Relaxed structures from a DFT study of these cases, among others:
- a top Hf atom (originally bonded to 6 F) carrying 4 acac (the surface has 4 F fewer) on HfF4(100)
- a top Hf atom (originally bonded to 6 F) carrying 3 acac (the surface has 3 F fewer) on HfF4(100)
- the reaction Hf(acac)3* + F* + Hacac(g) → Hf(acac)4* + HF(g) at a top Hf atom (originally bonded to 6 F) on HfF4(100)
- the reaction Hf(acac)4* → Hf vacancy + Hf(acac)4(g) at a top Hf atom (originally bonded to 6 F) on HfF4(100)
- the reaction Hf* + 4 F* → Hf vacancy + HfF4(g) at a top Hf atom (originally bonded to 6 F) on HfF4(100)
- the reaction Hf* + 4 F* + 4 Hacac(g) → Hf vacancy + Hf(acac)4(g) + 4 HF(g) at a top Hf atom (originally bonded to 6 F) on HfF4(100)
- the etch reaction HfF4(s) + 4 Hacac(g) → Hf(acac)4(g) + 4 HF(g) of bulk HfF4 (C2/c)
- the reaction Hf(acac)3* + F* + Sn(acac)2(g) → Hf(acac)4* + SnF(acac)(g) at a top Hf atom (originally bonded to 6 F) on HfF4(100)

They can include metastable forms and reference structures, such as a clean host or a free molecule. Learned potentials proposed many of the starting structures, and made any amorphous part.

A slab (C20F124H28Hf32O8), relaxed in r2SCAN+rVV10 with the first 54 atoms held:
212
Lattice="12.5099 0 0 -3.1301 12.1119 0 0 0 32.5" pbc="T T F"
F 6.862 3.337 6
F -0.847 4.198 6.009
F -0.958 9.393 6
F 3.844 10.254 6.009
F 12.185 1.041 6.611
F 3.534 3.062 6.595
F 4.365 7.097 6.611
F 8.224 9.118 6.595
F 9.27 5.714 6.898
F 1.45 11.769 6.898
F 7.005 0.626 7.086
F -0.815 6.682 7.086
F 9.272 3.13 7.294
F 1.452 9.186 7.294
Hf 7.364 2.529 7.61
Hf 10.753 4.718 7.566
Hf -0.456 8.585 7.61
Hf 2.933 10.774 7.566
F 1.586 2.205 8.095
F 6.276 8.261 8.095
F 4.196 5.037 8.199
F 8.885 11.093 8.199
F 5.468 2.561 8.308
F 10.158 8.617 8.308
F 11.482 2.902 8.389
F 3.661 8.958 8.389
Hf -0.117 1.059 8.47
Hf 3.429 3.119 8.461
Hf 4.573 7.115 8.47
Hf 8.118 9.175 8.461
F 7.421 4.031 8.985
F -0.319 5.206 9.028
F -0.399 10.087 8.985
F 4.371 11.262 9.028
F 1.973 4.347 9.243
F 6.662 10.404 9.243
F 10.512 0.708 9.254
F 3.602 1.217 9.28
F 8.157 1.512 9.276
F 6.129 6.044 9.302
F 2.691 6.764 9.254
F 8.292 7.274 9.28
F 0.337 7.568 9.277
F -1.691 12.1 9.302
F 9.638 5.04 9.384
F 1.818 11.096 9.384
F 0.243 1.979 10.409
F 4.248 3.604 10.396
Hf 7.881 5.522 10.368
Hf 1.084 5.927 10.354
F 4.932 8.034 10.41
F 8.938 9.661 10.396
Hf 0.06 11.578 10.368
Hf 5.774 11.983 10.354
F 7.161 0.266 11.435
F 0.597 4.208 11.448
F 6.277 4.614 11.422
F 2.786 5.412 11.406
F -0.648 6.372 11.412
F 9.409 6.453 11.426
F 5.306 10.244 11.422
F -1.55 10.645 11.415
F 7.461 11.454 11.422
F 4.673 0.441 11.475
F 2.289 0.9 11.532
F 9.433 1.518 11.513
F 8.625 3.93 11.494
F 6.988 6.984 11.539
F 1.606 7.57 11.539
F 0.832 9.986 11.486
Hf 0.912 2.268 12.342
F 2.771 3.086 12.308
Hf 4.382 4.451 12.302
F 4.688 6.468 12.349
Hf 5.592 8.341 12.329
Hf 9.06 10.469 12.32
F 0.009 0.369 12.359
F 7.461 9.139 12.408
F 11.409 2.519 12.72
F 3.596 8.641 12.69
F 5.136 2.619 12.76
F 9.844 8.593 12.751
F 7.519 2.075 13.017
F 10.367 4.712 13.008
Hf 5.911 0.741 13.089
Hf 9.419 2.87 13.12
Hf 10.691 6.739 13.089
F -0.257 8.108 13.135
F 2.495 10.825 13.053
Hf 1.633 8.924 13.183
F 8.695 6.383 13.738
F 0.892 3.589 13.917
F 3.206 4.853 13.946
F 5.489 9.765 13.877
F -2.162 10.759 13.926
F 4.02 0.512 14.005
F 9.642 1.001 14.047
F 1.637 1.186 14.031
F 5.749 4.892 13.962
F -0.231 5.763 13.986
F 1.93 7.048 14.042
F 0.242 10.22 14.005
F 7.799 10.997 13.986
F 6.238 7.345 14.092
F 4.325 11.913 14.057
F 8.092 4.057 14.188
F 5.996 1.689 14.989
F 10.264 3.223 15.024
Hf 1.51 5.248 15.128
Hf 7.257 5.792 15.063
F -1.776 7.448 15.073
F 2.431 9.317 15.111
Hf 6.015 11.358 15.074
Hf -0.702 11.681 15.077
F 8.225 7.65 15.646
F 6.825 9.665 15.95
F 2.269 3.466 15.985
F -2.55 12.072 16.048
F 1.06 11.214 16.115
F 8.217 0.868 16.178
F 6.596 4.143 16.239
F 8.947 5.285 16.209
F 0.498 6.761 16.173
F -1.163 9.913 16.174
F -0.098 4.329 16.266
F 2.838 5.885 16.34
F 4.447 10.545 16.25
F 2.786 0.974 16.513
F 7.337 12.034 16.471
Hf 6.786 2.184 16.849
F 6.5 6.647 16.805
Hf 10.492 4.048 16.951
Hf -0.87 8.013 16.966
F 4.707 2.693 17.108
F 0.954 8.923 17.114
F 6.012 0.291 17.239
F 11.263 2.14 17.175
F 8.679 3.011 17.178
Hf 2.578 10.269 17.164
F 10.925 6.065 17.372
Hf 7.598 8.437 17.395
F 9.671 8.436 17.456
Hf 12.034 0.235 17.832
Hf 2.777 2.603 17.785
F 3.319 8.632 18.003
F 8.135 10.327 18.049
F 5.773 8.895 18.093
F 0.955 1.781 18.151
F 2.203 4.233 18.569
H 5.254 4.514 18.649
F -2.124 11.389 18.604
F 6.705 2.448 18.733
O 1.334 10.713 18.802
F 10.494 3.983 18.85
F -0.704 8.017 18.87
O 3.962 10.757 18.967
H 8.651 0.809 19.161
O 7.886 7.472 19.156
F 3.442 1.801 19.399
O 4.777 6.886 19.364
F 11.144 0.61 19.484
C 5.047 4.608 19.715
C 3.787 11.847 19.713
H 10.284 6.39 19.763
C 1.4 11.44 19.841
C 4.28 5.857 19.938
Hf 4.639 8.862 19.901
C 8.151 0.467 20.071
H 4.561 3.715 20.097
C 5.675 0.084 20.162
H 6.026 4.718 20.191
H -0.699 11.453 20.17
H 8.939 5.417 20.301
C 8.557 7.5 20.26
O 6.576 9.641 20.33
C 9.469 6.352 20.491
O 2.762 8.211 20.563
H 5.724 11.901 20.552
H 7.949 1.331 20.697
C 3.116 5.886 20.708
H 0.281 7.373 20.741
C 0.223 11.396 20.749
H 5.58 0.909 20.853
C 2.355 7.039 20.89
H 2.704 4.943 21.034
C 7.559 9.606 21.132
C 8.474 8.543 21.175
H 0.241 10.413 21.234
H 3.391 0.068 21.501
H 9.888 6.352 21.495
C 0.985 6.975 21.477
H 7.939 11.651 21.469
O 5.338 7.738 21.64
O 4.199 10.114 21.589
H 0.698 5.959 21.741
H 9.191 8.536 21.985
C 7.718 10.761 22.067
H 0.938 7.618 22.359
H 6.774 10.943 22.585
C 3.996 9.936 22.831
H 8.517 10.604 22.788
C 5.08 7.754 22.878
H 2.361 11.25 23.127
H 5.086 5.688 23.322
H 6.663 6.454 23.433
H 3.93 11.99 23.374
C 4.364 8.777 23.513
C 3.353 11.08 23.554
C 5.605 6.589 23.661
H 4.177 8.709 24.575
H 3.266 10.903 24.623
H 5.465 6.705 24.734

A slab (C20F124H28Hf32O8), relaxed in r2SCAN+rVV10 with the first 54 atoms held:
212
Lattice="12.5099 0 0 -3.1301 12.1119 0 0 0 32.5" pbc="T T F"
F 6.862 3.337 6
F -0.847 4.198 6.009
F -0.958 9.393 6
F 3.844 10.254 6.009
F 12.185 1.041 6.611
F 3.534 3.062 6.595
F 4.365 7.097 6.611
F 8.224 9.118 6.595
F 9.27 5.714 6.898
F 1.45 11.769 6.898
F 7.005 0.626 7.086
F -0.815 6.682 7.086
F 9.272 3.13 7.294
F 1.452 9.186 7.294
Hf 7.364 2.529 7.61
Hf 10.753 4.718 7.566
Hf -0.456 8.585 7.61
Hf 2.933 10.774 7.566
F 1.586 2.205 8.095
F 6.276 8.261 8.095
F 4.196 5.037 8.199
F 8.885 11.093 8.199
F 5.468 2.561 8.308
F 10.158 8.617 8.308
F 11.482 2.902 8.389
F 3.661 8.958 8.389
Hf -0.117 1.059 8.47
Hf 3.429 3.119 8.461
Hf 4.573 7.115 8.47
Hf 8.118 9.175 8.461
F 7.421 4.031 8.985
F -0.319 5.206 9.028
F -0.399 10.087 8.985
F 4.371 11.262 9.028
F 1.973 4.347 9.243
F 6.662 10.404 9.243
F 10.512 0.708 9.254
F 3.602 1.217 9.28
F 8.157 1.512 9.276
F 6.129 6.044 9.302
F 2.691 6.764 9.254
F 8.292 7.274 9.28
F 0.337 7.568 9.277
F -1.691 12.1 9.302
F 9.638 5.04 9.384
F 1.818 11.096 9.384
F 0.243 1.979 10.409
F 4.248 3.604 10.396
Hf 7.881 5.522 10.368
Hf 1.084 5.927 10.354
F 4.932 8.034 10.41
F 8.938 9.661 10.396
Hf 0.06 11.578 10.368
Hf 5.774 11.983 10.354
F 7.161 0.267 11.435
F 0.599 4.207 11.448
F 6.277 4.614 11.422
F 2.786 5.412 11.405
F -0.648 6.369 11.41
F 9.41 6.453 11.426
F 5.305 10.245 11.421
F -1.551 10.645 11.414
F 7.461 11.455 11.422
F 4.673 0.441 11.474
F 2.289 0.9 11.532
F 9.433 1.519 11.511
F 8.626 3.931 11.494
F 6.988 6.983 11.539
F 1.607 7.569 11.54
F 0.831 9.986 11.487
Hf 0.912 2.268 12.343
F 2.771 3.086 12.31
Hf 4.382 4.451 12.303
F 4.688 6.468 12.349
Hf 5.591 8.341 12.329
Hf 9.06 10.469 12.32
F 0.009 0.369 12.36
F 7.46 9.139 12.405
F 11.409 2.519 12.72
F 3.596 8.64 12.69
F 5.136 2.619 12.76
F 9.841 8.593 12.752
F 7.519 2.074 13.019
F 10.367 4.712 13.012
Hf 5.911 0.741 13.09
Hf 9.419 2.87 13.12
Hf 10.692 6.74 13.088
F -0.259 8.11 13.129
F 2.494 10.825 13.051
Hf 1.632 8.924 13.182
F 8.696 6.385 13.739
F 0.891 3.589 13.917
F 3.202 4.857 13.943
F 5.489 9.763 13.876
F -2.159 10.759 13.925
F 4.018 0.508 14.003
F 9.643 0.998 14.042
F 1.637 1.187 14.032
F 5.746 4.892 13.963
F -0.229 5.765 13.985
F 1.927 7.054 14.048
F 0.244 10.214 14.013
F 7.801 10.994 13.986
F 6.239 7.345 14.092
F 4.323 11.91 14.058
F 8.09 4.059 14.184
F 5.992 1.686 14.989
F 10.259 3.219 15.026
Hf 1.51 5.247 15.129
Hf 7.257 5.792 15.062
F -1.773 7.45 15.073
F 2.439 9.324 15.112
Hf 6.016 11.357 15.073
Hf -0.703 11.681 15.079
F 8.227 7.649 15.648
F 6.827 9.664 15.948
F 2.267 3.467 15.986
F -2.551 12.072 16.049
F 1.058 11.216 16.117
F 8.218 0.872 16.172
F 6.595 4.141 16.237
F 8.945 5.283 16.207
F 0.497 6.754 16.178
F -1.166 9.915 16.178
F -0.102 4.326 16.264
F 2.84 5.885 16.338
F 4.452 10.546 16.253
F 2.784 0.976 16.512
F 7.336 12.034 16.472
Hf 6.785 2.182 16.849
F 6.501 6.646 16.805
Hf 10.49 4.047 16.952
Hf -0.87 8.013 16.966
F 4.706 2.691 17.109
F 0.955 8.921 17.105
F 6.014 0.29 17.237
F 11.261 2.139 17.177
F 8.678 3.012 17.184
Hf 2.579 10.267 17.161
F 10.922 6.064 17.371
Hf 7.598 8.436 17.396
F 9.671 8.435 17.46
Hf 12.032 0.234 17.834
Hf 2.775 2.603 17.787
F 3.318 8.63 18.002
F 8.134 10.327 18.049
F 5.772 8.893 18.092
F 0.954 1.781 18.152
F 2.203 4.235 18.568
H 5.255 4.509 18.645
F -2.126 11.39 18.607
F 6.705 2.442 18.733
O 1.333 10.708 18.798
F 10.495 3.985 18.852
F -0.699 8.016 18.869
O 3.961 10.755 18.967
H 8.654 0.801 19.17
O 7.883 7.474 19.158
F 3.439 1.804 19.403
O 4.777 6.882 19.36
F 11.139 0.609 19.484
C 5.059 4.606 19.713
C 3.783 11.844 19.713
H 10.283 6.398 19.765
C 1.397 11.434 19.837
C 4.288 5.852 19.938
Hf 4.634 8.858 19.898
C 8.146 0.464 20.077
H 4.582 3.711 20.102
C 5.67 0.08 20.161
H 6.043 4.723 20.177
H -0.701 11.453 20.166
H 8.942 5.422 20.305
C 8.554 7.504 20.262
O 6.569 9.644 20.33
C 9.469 6.358 20.493
O 2.759 8.198 20.558
H 5.714 11.899 20.567
H 7.939 1.331 20.699
C 3.127 5.876 20.713
H 0.282 7.334 20.735
C 0.22 11.387 20.744
H 5.573 0.902 20.854
C 2.359 7.025 20.891
H 2.722 4.931 21.042
C 7.551 9.609 21.132
C 8.468 8.547 21.176
H 0.233 10.4 21.221
H 3.391 0.053 21.503
H 9.888 6.361 21.497
C 0.989 6.954 21.477
H 7.916 11.656 21.474
O 5.339 7.737 21.636
O 4.184 10.105 21.587
H 0.713 5.94 21.757
H 9.183 8.541 21.987
C 7.708 10.763 22.07
H 0.934 7.61 22.35
H 6.766 10.934 22.596
C 3.979 9.922 22.828
H 8.514 10.61 22.785
C 5.082 7.75 22.874
H 2.32 11.205 23.129
H 5.139 5.68 23.298
H 3.875 11.977 23.364
H 6.689 6.491 23.451
C 4.356 8.766 23.509
C 3.317 11.057 23.55
C 5.622 6.592 23.658
H 4.168 8.694 24.571
H 3.24 10.881 24.621
H 5.457 6.694 24.728

A slab (C20F124H28Hf32O8), relaxed in r2SCAN+rVV10 with the first 54 atoms held:
212
Lattice="12.5099 0 0 -3.1301 12.1119 0 0 0 32.5" pbc="T T F"
F 6.862 3.337 6
F -0.847 4.198 6.009
F -0.958 9.393 6
F 3.844 10.254 6.009
F 12.185 1.041 6.611
F 3.534 3.062 6.595
F 4.365 7.097 6.611
F 8.224 9.118 6.595
F 9.27 5.714 6.898
F 1.45 11.769 6.898
F 7.005 0.626 7.086
F -0.815 6.682 7.086
F 9.272 3.13 7.294
F 1.452 9.186 7.294
Hf 7.364 2.529 7.61
Hf 10.753 4.718 7.566
Hf -0.456 8.585 7.61
Hf 2.933 10.774 7.566
F 1.586 2.205 8.095
F 6.276 8.261 8.095
F 4.196 5.037 8.199
F 8.885 11.093 8.199
F 5.468 2.561 8.308
F 10.158 8.617 8.308
F 11.482 2.902 8.389
F 3.661 8.958 8.389
Hf -0.117 1.059 8.47
Hf 3.429 3.119 8.461
Hf 4.573 7.115 8.47
Hf 8.118 9.175 8.461
F 7.421 4.031 8.985
F -0.319 5.206 9.028
F -0.399 10.087 8.985
F 4.371 11.262 9.028
F 1.973 4.347 9.243
F 6.662 10.404 9.243
F 10.512 0.708 9.254
F 3.602 1.217 9.28
F 8.157 1.512 9.276
F 6.129 6.044 9.302
F 2.691 6.764 9.254
F 8.292 7.274 9.28
F 0.337 7.568 9.277
F -1.691 12.1 9.302
F 9.638 5.04 9.384
F 1.818 11.096 9.384
F 0.243 1.979 10.409
F 4.248 3.604 10.396
Hf 7.881 5.522 10.368
Hf 1.084 5.927 10.354
F 4.932 8.034 10.41
F 8.938 9.661 10.396
Hf 0.06 11.578 10.368
Hf 5.774 11.983 10.354
F 7.161 0.267 11.434
F 0.598 4.208 11.448
F 6.277 4.614 11.422
F 2.786 5.412 11.405
F -0.648 6.37 11.411
F 9.409 6.453 11.427
F 5.306 10.245 11.422
F -1.55 10.645 11.414
F 7.461 11.455 11.422
F 4.673 0.441 11.474
F 2.289 0.9 11.532
F 9.433 1.518 11.512
F 8.626 3.93 11.494
F 6.988 6.983 11.539
F 1.606 7.569 11.539
F 0.831 9.986 11.487
Hf 0.912 2.268 12.343
F 2.771 3.086 12.309
Hf 4.382 4.451 12.302
F 4.688 6.468 12.35
Hf 5.591 8.341 12.329
Hf 9.06 10.469 12.32
F 0.009 0.369 12.359
F 7.461 9.139 12.406
F 11.409 2.519 12.72
F 3.595 8.64 12.689
F 5.136 2.619 12.76
F 9.842 8.593 12.752
F 7.519 2.075 13.018
F 10.367 4.712 13.01
Hf 5.911 0.741 13.089
Hf 9.419 2.87 13.12
Hf 10.691 6.739 13.088
F -0.258 8.109 13.131
F 2.494 10.825 13.052
Hf 1.632 8.924 13.182
F 8.696 6.384 13.739
F 0.892 3.589 13.917
F 3.204 4.855 13.944
F 5.489 9.763 13.877
F -2.161 10.759 13.926
F 4.018 0.51 14.003
F 9.643 1 14.044
F 1.637 1.187 14.031
F 5.747 4.892 13.963
F -0.23 5.764 13.986
F 1.928 7.05 14.045
F 0.242 10.217 14.009
F 7.799 10.995 13.986
F 6.239 7.345 14.092
F 4.325 11.911 14.056
F 8.091 4.058 14.186
F 5.994 1.687 14.989
F 10.261 3.221 15.025
Hf 1.51 5.247 15.129
Hf 7.257 5.791 15.062
F -1.774 7.45 15.073
F 2.435 9.319 15.109
Hf 6.016 11.357 15.074
Hf -0.703 11.681 15.078
F 8.227 7.65 15.648
F 6.826 9.665 15.949
F 2.268 3.466 15.985
F -2.552 12.073 16.048
F 1.06 11.215 16.114
F 8.218 0.869 16.174
F 6.595 4.142 16.238
F 8.946 5.284 16.208
F 0.497 6.757 16.176
F -1.165 9.915 16.177
F -0.101 4.327 16.265
F 2.839 5.885 16.339
F 4.448 10.545 16.251
F 2.785 0.974 16.513
F 7.336 12.034 16.472
Hf 6.785 2.182 16.849
F 6.501 6.646 16.806
Hf 10.491 4.047 16.952
Hf -0.87 8.013 16.966
F 4.707 2.691 17.108
F 0.955 8.922 17.107
F 6.013 0.29 17.238
F 11.262 2.14 17.178
F 8.678 3.011 17.181
Hf 2.578 10.268 17.162
F 10.923 6.064 17.371
Hf 7.598 8.437 17.396
F 9.671 8.434 17.461
Hf 12.033 0.234 17.833
Hf 2.776 2.603 17.787
F 3.318 8.629 18.001
F 8.134 10.327 18.049
F 5.771 8.893 18.091
F 0.955 1.78 18.152
F 2.203 4.235 18.568
H 5.254 4.505 18.642
F -2.124 11.389 18.603
F 6.706 2.443 18.733
O 1.331 10.711 18.798
F 10.491 3.985 18.852
F -0.699 8.016 18.869
O 3.958 10.754 18.964
H 8.654 0.795 19.163
O 7.882 7.476 19.159
F 3.44 1.805 19.403
O 4.777 6.879 19.357
F 11.144 0.608 19.485
C 5.061 4.603 19.711
C 3.783 11.843 19.711
H 10.282 6.403 19.762
C 1.397 11.437 19.838
C 4.29 5.848 19.936
Hf 4.632 8.854 19.895
C 8.148 0.461 20.072
H 4.585 3.709 20.102
C 5.671 0.081 20.16
H 6.046 4.721 20.172
H -0.701 11.462 20.167
H 8.945 5.426 20.31
C 8.554 7.508 20.263
O 6.565 9.645 20.33
C 9.471 6.364 20.493
O 2.757 8.193 20.556
H 5.714 11.896 20.562
H 7.944 1.33 20.692
C 3.129 5.872 20.711
H 0.282 7.327 20.729
C 0.22 11.392 20.745
H 5.577 0.903 20.853
C 2.359 7.019 20.888
H 2.725 4.926 21.042
C 7.547 9.611 21.134
C 8.466 8.55 21.178
H 0.23 10.405 21.221
H 3.394 0.057 21.505
H 9.895 6.37 21.496
C 0.988 6.946 21.472
H 7.929 11.654 21.475
O 5.337 7.735 21.632
O 4.18 10.103 21.586
H 0.713 5.931 21.748
H 9.181 8.546 21.988
C 7.702 10.765 22.071
H 0.93 7.601 22.346
H 6.754 10.948 22.582
C 3.98 9.922 22.828
H 8.496 10.605 22.797
C 5.083 7.749 22.872
H 2.337 11.227 23.126
H 5.163 5.676 23.281
H 3.901 11.975 23.378
H 6.699 6.508 23.461
C 4.359 8.765 23.508
C 3.329 11.06 23.553
C 5.627 6.592 23.654
H 4.177 8.696 24.571
H 3.243 10.879 24.622
H 5.449 6.684 24.723

A slab (C20F124H28Hf32O8), relaxed in r2SCAN+rVV10 with the first 54 atoms held:
212
Lattice="12.5099 0 0 -3.1301 12.1119 0 0 0 32.5" pbc="T T F"
F 6.862 3.337 6
F -0.847 4.198 6.009
F -0.958 9.393 6
F 3.844 10.254 6.009
F 12.185 1.041 6.611
F 3.534 3.062 6.595
F 4.365 7.097 6.611
F 8.224 9.118 6.595
F 9.27 5.714 6.898
F 1.45 11.769 6.898
F 7.005 0.626 7.086
F -0.815 6.682 7.086
F 9.272 3.13 7.294
F 1.452 9.186 7.294
Hf 7.364 2.529 7.61
Hf 10.753 4.718 7.566
Hf -0.456 8.585 7.61
Hf 2.933 10.774 7.566
F 1.586 2.205 8.095
F 6.276 8.261 8.095
F 4.196 5.037 8.199
F 8.885 11.093 8.199
F 5.468 2.561 8.308
F 10.158 8.617 8.308
F 11.482 2.902 8.389
F 3.661 8.958 8.389
Hf -0.117 1.059 8.47
Hf 3.429 3.119 8.461
Hf 4.573 7.115 8.47
Hf 8.118 9.175 8.461
F 7.421 4.031 8.985
F -0.319 5.206 9.028
F -0.399 10.087 8.985
F 4.371 11.262 9.028
F 1.973 4.347 9.243
F 6.662 10.404 9.243
F 10.512 0.708 9.254
F 3.602 1.217 9.28
F 8.157 1.512 9.276
F 6.129 6.044 9.302
F 2.691 6.764 9.254
F 8.292 7.274 9.28
F 0.337 7.568 9.277
F -1.691 12.1 9.302
F 9.638 5.04 9.384
F 1.818 11.096 9.384
F 0.243 1.979 10.409
F 4.248 3.604 10.396
Hf 7.881 5.522 10.368
Hf 1.084 5.927 10.354
F 4.932 8.034 10.41
F 8.938 9.661 10.396
Hf 0.06 11.578 10.368
Hf 5.774 11.983 10.354
F 7.145 0.295 11.408
F 8.636 3.884 11.436
F 6.278 4.611 11.395
F 2.776 5.41 11.419
F -0.65 6.373 11.433
F -1.531 10.657 11.416
F 7.485 11.464 11.398
F 4.673 0.381 11.508
F 2.294 0.922 11.523
F 9.43 1.488 11.538
F 0.601 4.206 11.451
F 9.353 6.448 11.495
F 6.977 6.993 11.502
F 1.612 7.579 11.525
F 0.863 9.98 11.484
F 5.31 10.265 11.463
Hf 0.913 2.285 12.341
F 2.775 3.091 12.343
Hf 4.381 4.431 12.308
Hf 5.604 8.328 12.331
Hf 9.075 10.483 12.309
F 0.023 0.387 12.364
F 4.685 6.457 12.363
F 7.474 9.151 12.378
F 11.419 2.539 12.714
F 5.153 2.566 12.728
F 3.602 8.644 12.721
F 9.88 8.629 12.703
F 10.348 4.733 12.965
Hf 5.958 0.713 13.099
F 7.534 2.071 13.081
Hf 9.428 2.875 13.104
Hf 10.65 6.76 13.121
F -0.248 8.095 13.16
Hf 1.619 8.917 13.169
F 2.513 10.814 13.156
F 0.884 3.623 13.939
F 5.732 4.749 13.865
F 0.229 10.265 13.95
F -2.15 10.804 13.942
F 4.492 11.867 13.925
F 4.017 0.565 13.989
F 1.644 1.24 14.039
F 8.119 4.164 14.008
F 3.203 4.857 13.992
F 8.767 6.557 13.984
F 1.914 6.993 13.984
F 6.364 7.301 13.986
F 5.565 9.662 13.955
F 7.817 11.007 13.952
F 9.696 1.031 14.117
F -0.333 5.763 14.071
F 10.26 3.277 15.007
F 6.064 1.463 15.056
Hf 1.478 5.3 15.119
Hf 7.129 5.696 15.07
F -1.813 7.626 15.062
F 2.301 9.195 15.139
Hf 6.09 11.299 15.083
Hf -0.655 11.742 15.053
F 2.281 3.522 16.049
F 7.075 9.678 16.009
F 1.164 11.231 16.047
F 0.651 0.042 16.056
F 6.755 3.849 16.101
F 5.565 6.03 16.122
F 0.423 6.89 16.102
F 4.371 10.518 16.123
F 8.29 0.739 16.23
F 8.879 5.151 16.209
F -1.016 10.025 16.194
F -0.091 4.423 16.324
F 7.712 7.264 16.369
F 2.663 5.901 16.486
F 7.432 12.046 16.473
F 2.885 1.003 16.561
Hf 6.88 2.029 16.915
Hf 10.475 4.087 16.919
Hf -0.965 8.1 16.933
F 11.338 2.209 17.105
F 4.815 2.645 17.111
F 9.569 8.779 17.127
Hf 2.546 10.189 17.141
F 8.775 2.883 17.281
F 10.809 6.159 17.296
F 0.948 8.879 17.311
F 6.075 0.177 17.351
F 3.513 8.451 17.609
Hf 12.093 0.363 17.819
Hf 2.891 2.667 17.779
Hf 7.595 8.672 17.803
H 4.667 5.181 17.96
F 5.745 9.444 17.99
F 1.05 1.905 18.082
F 8.155 10.57 18.332
O 6.166 7.157 18.525
F -2.05 11.532 18.593
F 6.799 2.29 18.813
F 10.606 4.05 18.828
F -0.987 8.122 18.849
O 1.156 10.808 18.764
O 2.271 4.248 18.931
C 5.205 5.029 18.899
C 6.39 5.912 18.897
O 3.701 10.409 18.984
H 8.643 0.224 19.069
H 5.489 3.994 19.063
O 8.692 7.561 19.173
F 3.583 1.828 19.362
C 7.621 5.483 19.352
F 11.283 0.88 19.486
Hf 4.624 8.422 19.508
H 7.707 4.455 19.676
H 4.549 5.346 19.71
C 8.656 6.384 19.655
O 2.871 7.264 19.672
C 1.292 11.44 19.845
C 3.705 11.498 19.759
H -0.07 3.048 19.964
C 1.523 4.47 19.964
C 5.033 12.103 20.025
O 6.66 9.164 20.139
H 10.693 6.3 20.2
H -0.806 11.586 20.182
C 2.54 11.995 20.243
H 0.607 8.669 20.283
C 1.85 6.994 20.369
C 1.292 5.712 20.545
H 5.703 11.411 20.531
H 8.077 0.909 20.6
H 1.457 2.425 20.582
C 0.806 3.3 20.566
C 9.725 6.05 20.636
H 9.175 9.213 20.77
C 0.116 11.55 20.755
H 5.683 0.712 20.934
H 9.699 5.007 20.934
F 5.129 7.119 20.884
H 8.668 10.883 20.922
C 1.179 8.142 21.053
H 0.525 5.685 21.307
O 4.212 9.411 21.32
C 7.115 9.51 21.282
H 3.344 0.3 21.412
C 8.557 9.886 21.364
H 0.098 10.648 21.376
H 9.58 6.695 21.509
H 1.925 8.827 21.458
H 0.467 3.525 21.575
H 0.485 7.822 21.828
C 4.903 9.599 22.379
C 6.294 9.638 22.412
H 8.904 9.923 22.395
H 6.769 9.895 23.348
H 3.394 10.659 23.427
C 4.104 9.851 23.617
H 3.519 8.956 23.842
H 4.726 10.099 24.474

A molecule (C20H28HfO8), relaxed in r2SCAN+rVV10:
57
C20H28HfO8
Hf 0 0 0
O -0.037 -2.146 -0.173
C 0.849 -3.051 -0.122
C 0.341 -4.439 0.136
C 2.215 -2.825 -0.309
C 2.71 -1.564 -0.659
C 4.164 -1.391 -0.995
O 2 -0.519 -0.735
H -0.424 -4.684 -0.602
H -0.145 -4.455 1.114
H 1.131 -5.187 0.11
H 2.894 -3.665 -0.277
H 4.25 -0.971 -1.999
H 4.722 -2.323 -0.94
H 4.597 -0.662 -0.306
O -1.286 1.774 0.107
C -2.487 1.957 0.462
C -3.095 3.268 0.054
C -3.235 1.035 1.203
C -2.663 -0.133 1.713
C -3.461 -1.038 2.604
O -1.468 -0.497 1.494
H -2.476 4.082 0.436
H -4.116 3.387 0.41
H -3.076 3.338 -1.036
H -4.253 1.279 1.469
H -3.534 -2.018 2.127
H -4.46 -0.656 2.805
H -2.925 -1.182 3.543
O 1.049 -0.686 1.8
C 2.137 -0.351 2.353
C 2.668 -1.308 3.382
C 2.829 0.832 2.071
C 2.299 1.807 1.222
C 3.01 3.115 1.037
O 1.211 1.682 0.584
H 1.907 -1.465 4.149
H 3.588 -0.96 3.845
H 2.841 -2.275 2.903
H 3.749 1.041 2.598
H 2.326 3.932 1.273
H 3.277 3.219 -0.017
H 3.906 3.197 1.649
O 0.295 0.961 -1.904
C -0.485 1.377 -2.813
C 0.11 2.364 -3.774
C -1.809 0.958 -2.965
C -2.361 -0.042 -2.157
C -3.737 -0.571 -2.443
O -1.763 -0.57 -1.174
H 0.408 3.255 -3.217
H -0.579 2.645 -4.568
H 1.019 1.942 -4.206
H -2.389 1.345 -3.79
H -4.194 -0.102 -3.312
H -4.364 -0.406 -1.565
H -3.68 -1.65 -2.596

A molecule (C20H28HfO8), relaxed in r2SCAN+rVV10:
57
C20H28HfO8
Hf 0 0 0.002
O 1.609 0.372 1.382
C 2.218 1.415 1.77
C 3.55 1.18 2.421
C 1.716 2.712 1.643
C 0.433 2.959 1.141
C -0.125 4.353 1.148
O -0.331 2.064 0.675
H 4.004 2.097 2.79
H 4.214 0.71 1.693
H 3.428 0.472 3.242
H 2.295 3.537 2.031
H -0.341 4.645 0.118
H 0.553 5.075 1.598
H -1.075 4.355 1.686
O -1.157 -1.6 -0.957
C -0.905 -2.808 -1.235
C -2.094 -3.659 -1.581
C 0.381 -3.36 -1.244
C 1.52 -2.575 -1.051
C 2.886 -3.179 -1.185
O 1.494 -1.336 -0.781
H -1.818 -4.671 -1.867
H -2.648 -3.185 -2.393
H -2.761 -3.692 -0.717
H 0.502 -4.403 -1.501
H 3.452 -2.623 -1.935
H 2.855 -4.232 -1.454
H 3.414 -3.058 -0.236
O 0.055 -1.637 1.464
C -0.842 -2.326 2.031
C -0.372 -3.584 2.703
C -2.196 -1.972 2.069
C -2.65 -0.75 1.569
C -4.088 -0.353 1.733
O -1.913 0.099 0.98
H 0.085 -4.23 1.95
H -1.176 -4.118 3.204
H 0.408 -3.333 3.424
H -2.892 -2.618 2.584
H -4.666 -1.09 2.286
H -4.525 -0.213 0.742
H -4.137 0.612 2.241
O 1.432 1.172 -1.177
C 1.316 2.174 -1.941
C 2.594 2.885 -2.283
C 0.1 2.619 -2.472
C -1.089 1.91 -2.281
C -2.351 2.355 -2.958
O -1.19 0.866 -1.568
H 3.046 3.252 -1.359
H 2.442 3.715 -2.97
H 3.294 2.171 -2.719
H 0.096 3.481 -3.124
H -3.086 2.609 -2.19
H -2.765 1.524 -3.531
H -2.198 3.212 -3.611
